Relaxed surfaces of MgZrN2 (I41/amd)

Miller indices refer to the conventional cell with roughly a = 4.5 Å, c = 9.2 Å. A slab's termination, or an adsorbate's site, needn't be the most stable one. Unless it was free, the lattice is the bulk crystal's, which may come from another functional.

A (100) slab (10 Mg, 20 N and 10 Zr atoms), relaxed in r2SCAN:
40
Lattice="4.4574 0 0 0 9.2089 0 0 0 23.9147" pbc="T T F"
Mg 3.343 1.132 7.541
N 3.343 3.54 7.487
N 1.114 5.669 7.487
Mg 1.114 8.077 7.541
N 1.114 1.256 7.566
Zr 1.114 3.422 7.585
Zr 3.343 5.787 7.585
N 3.343 7.953 7.566
Zr 1.114 1.121 9.718
N 1.114 3.397 9.697
Mg 3.343 3.448 9.728
Mg 1.114 5.761 9.728
N 3.343 5.812 9.697
Zr 3.343 8.088 9.718
N 3.343 1.057 9.771
N 1.114 8.152 9.771
Mg 3.343 1.174 11.957
N 1.114 1.29 11.957
Zr 1.114 3.442 11.957
N 3.343 3.536 11.957
N 1.114 5.673 11.957
Zr 3.343 5.767 11.957
N 3.343 7.919 11.957
Mg 1.114 8.035 11.957
N 3.343 1.057 14.144
N 1.114 8.152 14.144
Zr 1.114 1.121 14.197
N 1.114 3.397 14.218
Mg 3.343 3.448 14.186
Mg 1.114 5.761 14.186
N 3.343 5.812 14.218
Zr 3.343 8.088 14.197
N 1.114 1.256 16.349
Zr 1.114 3.422 16.33
Zr 3.343 5.787 16.33
N 3.343 7.953 16.349
Mg 3.343 1.132 16.374
N 3.343 3.54 16.428
N 1.114 5.669 16.428
Mg 1.114 8.077 16.374

A (100) slab (16 Mg, 32 N and 16 Zr atoms), relaxed in r2SCAN with the first 16 atoms held:
64
Lattice="4.4574 0 0 0 9.2089 0 0 0 30.6007" pbc="T T F"
N 3.343 1.061 14.186
Zr 1.114 1.151 14.186
N 1.114 3.364 14.186
Mg 3.343 3.453 14.186
Mg 1.114 5.756 14.186
N 3.343 5.845 14.186
N 1.114 8.147 14.186
Zr 3.343 8.058 14.186
N 1.114 1.241 16.415
Mg 3.343 1.151 16.415
Zr 1.114 3.453 16.415
N 3.343 3.543 16.415
N 1.114 5.666 16.415
Zr 3.343 5.756 16.415
N 3.343 7.968 16.415
Mg 1.114 8.058 16.415
Mg 3.343 1.132 7.542
N 3.343 3.54 7.485
N 1.114 5.669 7.485
Mg 1.114 8.077 7.542
N 1.114 1.251 7.569
Zr 1.114 3.421 7.584
Zr 3.343 5.788 7.584
N 3.343 7.958 7.569
Zr 1.114 1.123 9.715
N 1.114 3.39 9.69
Mg 3.343 3.449 9.729
Mg 1.114 5.76 9.729
N 3.343 5.819 9.69
Zr 3.343 8.086 9.715
N 3.343 1.058 9.777
N 1.114 8.151 9.777
Mg 3.343 1.161 11.966
N 1.114 1.266 11.979
Zr 1.114 3.445 11.971
N 3.343 3.541 11.951
N 1.114 5.668 11.951
Zr 3.343 5.764 11.971
N 3.343 7.943 11.979
Mg 1.114 8.048 11.966
N 3.343 1.064 18.65
Zr 1.114 1.159 18.629
N 1.114 3.338 18.621
Mg 3.343 3.444 18.635
Mg 1.114 5.765 18.635
N 3.343 5.871 18.621
Zr 3.343 8.05 18.629
N 1.114 8.145 18.65
N 3.343 3.547 20.824
N 1.114 5.662 20.824
N 1.114 1.215 20.91
Mg 3.343 1.156 20.871
Zr 1.114 3.481 20.885
Zr 3.343 5.728 20.885
N 3.343 7.994 20.91
Mg 1.114 8.053 20.871
Zr 1.114 1.183 23.017
N 1.114 3.353 23.032
N 3.343 5.856 23.032
Zr 3.343 8.026 23.017
N 3.343 1.064 23.116
Mg 3.343 3.473 23.059
Mg 1.114 5.736 23.059
N 1.114 8.144 23.116
